Relaxed crystal structures

VNiSi2 (I4/mmm), relaxed in r2SCAN:
{"group": "I4/mmm", "cell": {"a": 3.557, "c": 7.508}, "sites": [["V", "2a", 0, 0, 0], ["Ni", "2b", 0, 0, 0.5], ["Si", "4d", 0, 0.5, 0.25]]}

VNiSi2 (P21), relaxed in r2SCAN:
{"group": "P2_1", "cell": {"a": 4.634, "b": 4.491, "c": 4.665, "beta": 89.78}, "sites": [["V", "2a", 0.1219, 0.137, 0.9092], ["Ni", "2a", 0.64, 0.3589, 0.6024], ["Si", "2a", 0.8401, 0.8414, 0.5783], ["Si", "2a", 0.3666, 0.6518, 0.903]]}

VNiSi2 (Pbam), relaxed in r2SCAN:
{"group": "Pbam", "cell": {"a": 9.289, "b": 8.47, "c": 7.374}, "sites": [["Ni", "4e", 0, 0, 0.2536], ["Ni", "8i", 0.2549, 0.0866, 0.2489], ["V", "8i", 0.048, 0.3316, 0.2621], ["V", "4h", 0.1829, 0.8294, 0.5], ["Si", "8i", 0.182, 0.8322, 0.1578], ["Si", "4g", 0.0904, 0.1367, 0], ["Si", "4h", 0.1035, 0.1256, 0.5], ["Si", "4g", 0.38, 0.0335, 0], ["Si", "4h", 0.3809, 0.041, 0.5]]}

VNiSi2 (Immm), relaxed in r2SCAN:
{"group": "Immm", "cell": {"a": 16.113, "b": 7.366, "c": 4.907}, "sites": [["Ni", "8k", 0.25, 0.25, 0.25], ["Ni", "4g", 0, 0.2508, 0], ["V", "8n", 0.408, 0.2431, 0], ["V", "4f", 0.1383, 0.5, 0], ["Si", "8n", 0.1359, 0.1568, 0], ["Si", "4e", 0.2964, 0, 0], ["Si", "4f", 0.2997, 0.5, 0], ["Si", "4i", 0, 0, 0.2668], ["Si", "4j", 0.5, 0, 0.2353]]}

VNiSi2 (P21/m), relaxed in r2SCAN:
{"group": "P2_1/m", "cell": {"a": 5.458, "b": 3.153, "c": 6.103, "beta": 89.66}, "sites": [["V", "2e", -0.0003, 0.25, 0.1642], ["Ni", "2e", 0.5052, 0.25, 0.3041], ["Si", "2e", 0.1773, 0.25, 0.558], ["Si", "2e", 0.6562, 0.25, 0.9233]]}

VSi (P21/m), relaxed in r2SCAN:
{"group": "P2_1/m", "cell": {"a": 5.814, "b": 2.718, "c": 6.813, "beta": 86.88}, "sites": [["V", "2e", -0.0278, 0.25, 0.1869], ["V", "2e", 0.5336, 0.25, 0.3072], ["Si", "2e", 0.1767, 0.25, 0.5173], ["Si", "2e", 0.6775, 0.25, 0.9377]]}

VNiSi2 (Pnma), relaxed in r2SCAN:
{"group": "Pnma", "cell": {"a": 9.342, "b": 7.399, "c": 8.372}, "sites": [["Ni", "4a", 0, 0, 0], ["Ni", "8d", 0.255, -0.0006, 0.0888], ["V", "8d", 0.0473, 0.9858, 0.334], ["V", "4c", 0.1828, 0.25, 0.8346], ["Si", "8d", 0.1826, 0.9069, 0.8341], ["Si", "4c", 0.0947, 0.25, 0.1372], ["Si", "4c", 0.1004, 0.75, 0.1293], ["Si", "4c", 0.3839, 0.25, 0.0491], ["Si", "4c", 0.3804, 0.75, 0.0326]]}

VNiSi2 (Cmmm), relaxed in r2SCAN:
{"group": "Cmmm", "cell": {"a": 4.895, "b": 16.179, "c": 7.352}, "sites": [["Ni", "8m", 0.25, 0.25, 0.2524], ["Ni", "4k", 0, 0, 0.2495], ["V", "8n", 0, 0.4071, 0.2587], ["V", "4j", 0, 0.1352, 0.5], ["Si", "8n", 0, 0.1362, 0.1579], ["Si", "4i", 0, 0.2994, 0], ["Si", "4j", 0, 0.295, 0.5], ["Si", "4g", 0.2673, 0, 0], ["Si", "4h", 0.2641, 0, 0.5]]}

VNiSi2 (Pnnm), relaxed in r2SCAN:
{"group": "Pnnm", "cell": {"a": 9.415, "b": 8.38, "c": 7.375}, "sites": [["Ni", "4e", 0, 0, 0.2507], ["Ni", "8h", 0.2546, 0.0876, 0.2507], ["V", "8h", 0.0473, 0.3324, 0.2507], ["V", "4g", 0.6876, 0.6685, 0], ["Si", "8h", 0.1815, 0.8341, 0.156], ["Si", "4g", 0.0978, 0.1336, 0], ["Si", "4g", 0.5965, 0.3716, 0], ["Si", "4g", 0.3803, 0.0332, 0], ["Si", "4g", 0.8845, 0.4542, 0]]}
